Relaxed structures from a DFT study of the reaction SiHCl(g) + H* → SiH2Cl* (insertion in a surface bond) at a surface Si atom on H-covered Si(111)

They can include metastable forms, forms that only their symmetry keeps from distorting, and reference structures, such as a clean host or a free molecule. Many lattices were held, and may come from another functional. Learned potentials proposed many of the starting structures, and made any amorphous part.

A slab (1 Cl, 19 H and 73 Si atoms), relaxed in r2SCAN+rVV10 with the first 27 atoms held:
93
Lattice="11.5311 0 0 -5.7655 9.9862 0 0 0 27.5" pbc="T T F"
H 0 0 6
H 3.844 0 6
H 7.687 0 6
H -1.922 3.329 6
H 1.922 3.329 6
H 5.765 3.329 6
H -3.844 6.657 6
H 0 6.657 6
H 3.844 6.657 6
Si 0 0 7.49
Si 3.844 0 7.49
Si 7.687 0 7.49
Si -1.922 3.329 7.49
Si 1.922 3.329 7.49
Si 5.765 3.329 7.49
Si -3.844 6.657 7.49
Si 0 6.657 7.49
Si 3.844 6.657 7.49
Si 0 2.219 8.275
Si 3.844 2.219 8.275
Si 7.687 2.219 8.275
Si -1.922 5.548 8.275
Si 1.922 5.548 8.275
Si 5.766 5.548 8.275
Si -3.844 8.877 8.275
Si 0 8.877 8.275
Si 3.844 8.877 8.275
Si 0 2.221 10.624
Si 3.844 2.217 10.621
Si 7.689 2.218 10.621
Si -1.919 5.545 10.624
Si 1.922 5.546 10.624
Si 5.767 5.545 10.623
Si -3.842 8.877 10.622
Si 0 8.877 10.621
Si 3.841 8.879 10.623
Si 1.922 1.11 11.407
Si 5.768 1.109 11.405
Si 9.61 1.112 11.41
Si 0.003 4.437 11.418
Si 3.844 4.434 11.406
Si 7.692 4.435 11.407
Si -1.92 7.764 11.404
Si 1.92 7.766 11.407
Si 5.765 7.767 11.396
Si 5.766 7.768 13.741
Si 1.924 1.107 13.758
Si 5.77 1.107 13.755
Si 9.612 1.114 13.763
Si 0.007 4.435 13.776
Si 3.847 4.431 13.757
Si 7.697 4.433 13.758
Si -1.921 7.764 13.753
Si 1.922 7.768 13.758
Si 7.691 0 14.544
Si 5.773 3.326 14.539
Si 3.847 6.654 14.521
Si 7.683 6.656 14.523
Si -5.764 9.982 14.536
Si -1.918 9.982 14.535
Si -1.914 3.329 14.567
Si 1.932 3.322 14.561
Si 0.001 6.659 14.551
Si 7.692 0 16.894
Si -1.91 3.331 16.926
Si 1.934 3.291 16.924
Si 5.776 3.325 16.888
Si -0.032 6.671 16.912
Si 3.848 6.654 16.866
Si 7.677 6.657 16.865
Si -1.924 9.979 16.882
Si 5.765 9.983 16.884
Si 1.896 5.534 17.615
Si 5.763 5.545 17.642
Si -3.847 8.869 17.643
Si 3.847 8.867 17.646
Si 0.001 2.201 17.691
Si 3.874 2.2 17.665
Si 7.694 2.217 17.663
Si -1.952 5.555 17.672
Si 0.001 8.891 17.663
H 5.76 5.559 19.137
H 2.301 5.963 19.131
H -3.842 8.861 19.138
H 3.849 8.852 19.141
H 0.001 2.118 19.18
H 3.905 2.171 19.155
H 7.675 2.209 19.157
H -2.046 5.608 19.16
H -0.008 8.904 19.157
Si 0.98 5.09 19.871
H 0.976 6.393 20.626
Cl 2.27 3.911 21.031

A slab (1 Cl, 19 H and 73 Si atoms), relaxed in r2SCAN+rVV10 with the first 27 atoms held:
93
Lattice="11.5311 0 0 -5.7655 9.9862 0 0 0 27.5" pbc="T T F"
H 0 0 6
H 3.844 0 6
H 7.687 0 6
H -1.922 3.329 6
H 1.922 3.329 6
H 5.765 3.329 6
H -3.844 6.657 6
H 0 6.657 6
H 3.844 6.657 6
Si 0 0 7.49
Si 3.844 0 7.49
Si 7.687 0 7.49
Si -1.922 3.329 7.49
Si 1.922 3.329 7.49
Si 5.765 3.329 7.49
Si -3.844 6.657 7.49
Si 0 6.657 7.49
Si 3.844 6.657 7.49
Si 0 2.219 8.275
Si 3.844 2.219 8.275
Si 7.687 2.219 8.275
Si -1.922 5.548 8.275
Si 1.922 5.548 8.275
Si 5.766 5.548 8.275
Si -3.844 8.877 8.275
Si 0 8.877 8.275
Si 3.844 8.877 8.275
Si 0 2.22 10.622
Si 3.844 2.22 10.623
Si 7.688 2.219 10.621
Si -1.922 5.546 10.622
Si 1.923 5.548 10.623
Si 5.766 5.548 10.623
Si -3.844 8.878 10.622
Si 0.002 8.878 10.622
Si 3.844 8.877 10.622
Si 1.922 1.111 11.406
Si 5.767 1.11 11.406
Si 9.61 1.109 11.407
Si 0.002 4.438 11.408
Si 3.844 4.439 11.41
Si 7.688 4.436 11.406
Si -1.921 7.767 11.399
Si 1.924 7.766 11.407
Si 5.765 7.767 11.405
Si -1.921 7.767 13.745
Si 1.923 1.112 13.756
Si 5.77 1.11 13.757
Si 9.611 1.109 13.759
Si 0.003 4.436 13.76
Si 3.845 4.438 13.763
Si 7.689 4.435 13.757
Si 1.926 7.766 13.759
Si 5.766 7.767 13.755
Si 0.003 -0.001 14.541
Si -1.919 3.327 14.545
Si 5.768 3.328 14.547
Si -3.84 6.657 14.529
Si 0 6.658 14.532
Si 3.848 6.657 14.549
Si -1.919 9.984 14.529
Si 1.925 9.985 14.544
Si 1.925 3.328 14.551
Si 7.69 -0.001 16.896
Si -1.919 3.328 16.896
Si 1.928 3.322 16.906
Si 5.769 3.327 16.9
Si -3.84 6.659 16.874
Si -0.001 6.66 16.881
Si 3.853 6.657 16.903
Si -5.761 9.985 16.891
Si -1.921 9.984 16.874
Si -1.923 5.55 17.646
Si -3.838 8.874 17.644
Si -0.002 8.879 17.645
Si 0.002 2.216 17.659
Si 3.852 2.206 17.657
Si 7.691 2.218 17.656
Si 1.922 5.549 17.65
Si 5.781 5.548 17.655
Si 3.848 8.878 17.658
H 3.858 2.163 19.148
H -1.934 5.562 19.141
H 5.819 5.566 19.147
H -3.831 8.869 19.139
H -0.017 8.882 19.14
H -0.002 2.207 19.154
H 7.695 2.217 19.152
H 3.855 8.886 19.153
Si 1.777 5.657 19.979
H 1.79 7.068 20.437
H 0.539 5.004 20.469
Cl 3.377 4.706 20.872

A slab (1 Cl, 19 H and 73 Si atoms), relaxed in r2SCAN+rVV10 with the first 27 atoms held:
93
Lattice="11.5311 0 0 -5.7655 9.9862 0 0 0 27.5" pbc="T T F"
H 0 0 6
H 3.844 0 6
H 7.687 0 6
H -1.922 3.329 6
H 1.922 3.329 6
H 5.765 3.329 6
H -3.844 6.657 6
H 0 6.657 6
H 3.844 6.657 6
Si 0 0 7.49
Si 3.844 0 7.49
Si 7.687 0 7.49
Si -1.922 3.329 7.49
Si 1.922 3.329 7.49
Si 5.765 3.329 7.49
Si -3.844 6.657 7.49
Si 0 6.657 7.49
Si 3.844 6.657 7.49
Si 0 2.219 8.275
Si 3.844 2.219 8.275
Si 7.687 2.219 8.275
Si -1.922 5.548 8.275
Si 1.922 5.548 8.275
Si 5.766 5.548 8.275
Si -3.844 8.877 8.275
Si 0 8.877 8.275
Si 3.844 8.877 8.275
Si 0.001 2.218 10.622
Si 3.844 2.22 10.624
Si 7.688 2.218 10.621
Si -1.922 5.546 10.624
Si 1.923 5.547 10.623
Si 5.762 5.546 10.623
Si -3.843 8.879 10.622
Si 0.003 8.879 10.622
Si 3.845 8.877 10.621
Si 1.923 1.112 11.41
Si 5.767 1.111 11.408
Si 9.61 1.109 11.405
Si 0.003 4.435 11.409
Si 3.841 4.436 11.416
Si 7.685 4.436 11.404
Si -1.919 7.768 11.398
Si 1.925 7.766 11.406
Si 5.767 7.765 11.401
Si -1.918 7.771 13.744
Si 5.771 7.763 13.749
Si 1.925 1.112 13.763
Si 5.768 1.112 13.76
Si 9.611 1.107 13.754
Si 0.003 4.431 13.761
Si 3.839 4.433 13.772
Si 7.685 4.435 13.754
Si 1.927 7.768 13.756
Si 3.849 -0.001 14.539
Si 7.69 -0.001 14.543
Si 9.607 3.327 14.536
Si -3.834 6.657 14.524
Si 0.002 6.656 14.523
Si 3.85 6.657 14.542
Si -5.763 9.98 14.532
Si 1.919 3.326 14.577
Si 5.766 3.329 14.556
Si 3.849 0 16.888
Si 7.689 -0.001 16.893
Si 1.913 3.295 16.947
Si 5.762 3.33 16.911
Si 9.604 3.324 16.883
Si -3.824 6.66 16.867
Si 0.001 6.659 16.87
Si 3.875 6.667 16.897
Si 5.77 9.975 16.878
Si -1.912 5.542 17.643
Si 1.941 5.546 17.595
Si -3.836 8.872 17.644
Si 0.004 8.872 17.65
Si -0.031 2.194 17.665
Si 3.854 2.205 17.689
Si 7.687 2.217 17.657
Si 5.801 5.555 17.657
Si 3.848 8.884 17.657
H -1.912 5.553 19.138
H 5.868 5.596 19.147
H 1.695 6 19.149
H -3.842 8.864 19.138
H 0.003 8.858 19.145
H -0.09 2.143 19.152
H 3.869 2.15 19.18
H 7.702 2.215 19.151
H 3.857 8.891 19.151
H 3.54 4.729 19.313
Si 2.692 5.431 20.378
Cl 1.526 3.76 20.929

A slab (1 Cl, 19 H and 73 Si atoms), relaxed in r2SCAN+rVV10 with the first 27 atoms held:
93
Lattice="11.5311 0 0 -5.7655 9.9862 0 0 0 27.5" pbc="T T F"
H 0 0 6
H 3.844 0 6
H 7.687 0 6
H -1.922 3.329 6
H 1.922 3.329 6
H 5.765 3.329 6
H -3.844 6.657 6
H 0 6.657 6
H 3.844 6.657 6
Si 0 0 7.49
Si 3.844 0 7.49
Si 7.687 0 7.49
Si -1.922 3.329 7.49
Si 1.922 3.329 7.49
Si 5.765 3.329 7.49
Si -3.844 6.657 7.49
Si 0 6.657 7.49
Si 3.844 6.657 7.49
Si 0 2.219 8.275
Si 3.844 2.219 8.275
Si 7.687 2.219 8.275
Si -1.922 5.548 8.275
Si 1.922 5.548 8.275
Si 5.766 5.548 8.275
Si -3.844 8.877 8.275
Si 0 8.877 8.275
Si 3.844 8.877 8.275
Si 0.001 2.221 10.624
Si 3.844 2.218 10.622
Si 7.689 2.219 10.62
Si -1.918 5.545 10.623
Si 1.922 5.547 10.624
Si 5.765 5.546 10.624
Si -3.843 8.879 10.622
Si 0 8.878 10.621
Si 3.842 8.879 10.622
Si 1.922 1.113 11.409
Si 5.768 1.11 11.403
Si 9.61 1.112 11.408
Si 0.004 4.437 11.417
Si 3.842 4.435 11.409
Si 7.691 4.437 11.405
Si -1.92 7.765 11.401
Si 1.921 7.767 11.406
Si 5.765 7.769 11.398
Si -1.923 7.765 13.748
Si 5.767 7.773 13.744
Si 1.924 1.115 13.762
Si 5.77 1.109 13.753
Si 9.612 1.115 13.76
Si 0.008 4.435 13.774
Si 3.844 4.433 13.761
Si 7.695 4.436 13.755
Si 1.921 7.769 13.756
Si 0.002 0.001 14.538
Si 7.691 0.001 14.542
Si 5.773 3.328 14.536
Si -0.002 6.66 14.544
Si 3.848 6.658 14.522
Si 7.684 6.658 14.525
Si -1.918 9.983 14.53
Si -1.916 3.331 14.558
Si 1.93 3.328 14.578
Si 0.002 0.003 16.887
Si 7.692 0.002 16.892
Si -1.912 3.333 16.913
Si 1.938 3.3 16.948
Si 5.777 3.326 16.883
Si -0.028 6.672 16.899
Si 3.851 6.662 16.868
Si 7.674 6.662 16.868
Si -1.92 9.979 16.875
Si 5.763 5.544 17.643
Si 1.91 5.553 17.591
Si -3.843 8.876 17.643
Si 3.848 8.875 17.647
Si -0.002 2.209 17.691
Si 3.882 2.197 17.665
Si 7.695 2.22 17.658
Si -1.951 5.558 17.659
Si 0.003 8.89 17.658
H -2.018 5.598 19.148
H 5.76 5.556 19.138
H 2.155 6.005 19.142
H -3.836 8.869 19.138
H 3.849 8.86 19.142
H 3.944 2.143 19.151
H -0.017 2.152 19.182
H 7.679 2.215 19.152
H -0.006 8.898 19.152
H 0.307 4.733 19.332
Si 1.171 5.435 20.384
Cl 2.343 3.761 20.912
